Relaxed structures: amorphous Hf67Ta21Si12 oxide

A learned potential made each cell by melting and quenching, and DFT then relaxed it at 0 K.

A cell of the glass, with its volume free (Hf22O70Si3Ta8), relaxed in r2SCAN+rVV10:
103
Lattice="10.829 0 0 0 10.829 0 0 0 10.829" pbc="T T T"
Hf 8.611 7.197 0.042
Hf 2.99 7.446 0.245
O 6.127 10.814 0.151
Hf 0.18 4.815 0.345
Si 5.84 9.211 0.275
Hf 5.436 1.89 0.432
O 1.972 9.501 0.412
O 7.407 5.564 0.613
Hf 8.953 1.735 0.708
O 7.211 2.677 0.983
O 4.913 6.767 1.021
O 10.783 0.886 1.177
O 8.552 8.779 1.261
O 1.045 3.315 1.398
O 2.484 1.048 1.507
O 10.067 6.187 1.572
O 5.948 8.929 1.958
O 9.44 3.237 2.14
O 2.347 7.26 2.091
Hf 1.167 10.384 2.144
O 4.862 1.617 2.284
O 0.063 8.748 2.342
O 8.326 0.495 2.405
Hf 7.668 4.346 2.383
Ta 7.644 9.512 2.758
Ta 5.124 6.837 2.903
Ta 0.642 7.103 3.004
O 6.736 6.058 3.145
O 1.264 5.146 3.218
O 4.029 5.33 3.243
Ta 3.335 1.308 3.341
Hf 0.259 3.027 3.369
O 2.901 10.21 3.37
O 6.741 3.068 3.528
O 2.545 3.126 3.585
O 1.13 1.145 3.712
Si 2.709 4.713 3.896
O 8.233 8.335 3.998
O 8.759 4.585 4.096
O 4.594 8.102 4.134
Hf 7.786 1.586 4.155
O 6.772 10.601 4.346
O 1.589 7.775 4.482
O 9.741 1.857 4.561
O 10.177 6.71 4.58
O 10.311 9.776 4.789
O 3.923 1.39 5.104
Hf 3.038 8.932 5.124
O 0.252 4.005 5.232
O 2.78 4.983 5.498
Ta 9.527 8.305 5.646
Hf 0.197 0.613 5.659
Ta 9.472 5.124 5.672
O 5.428 4.285 5.961
O 1.93 10.444 6.007
O 7.34 1.558 6.126
O 5.973 7.014 6.305
O 4.41 10.014 6.397
Hf 6.365 10.609 6.44
O 7.987 9.174 6.495
O 8.605 6.654 6.553
O 1.277 1.966 6.739
O 3.365 7.685 6.699
O 8.311 4.016 6.79
Hf 4.493 5.822 6.82
Hf 1.551 3.994 6.86
Hf 3.242 1.027 6.992
O 0.008 7.942 7.01
Hf 6.329 3.065 7.195
O 9.887 0.092 7.283
O 5.273 1.307 7.527
O 10.659 5.006 7.519
O 3.268 3.038 7.599
Hf 7.128 7.639 7.77
O 2.384 5.51 7.994
O 6.158 9.462 8.149
Hf 4.205 8.832 8.181
O 5.21 4.635 8.435
Hf 0.793 6.796 8.542
O 5.182 7.051 8.649
O 2.907 10.461 8.638
Hf 8.79 4.376 8.768
Ta 9.746 10.138 8.946
O 7.315 3.111 8.974
O 7.458 5.952 9.018
O 2.43 8.135 9.121
O 8.725 8.506 9.102
Hf 3.486 3.937 9.414
O 0.287 8.815 9.437
O 0.721 0.313 9.566
Si 1.718 9.716 9.613
O 1.468 3.649 9.743
O 9.911 5.987 9.698
O 8.774 0.468 9.995
O 3.707 5.776 10.186
Ta 5.747 5.764 10.196
O 3.561 2.077 10.296
O 9.737 3.33 10.314
O 4.392 8.939 10.441
O 6.706 7.937 10.489
O 1.323 6.348 10.551
Hf 1.506 1.88 10.825
O 5.23 3.971 10.815
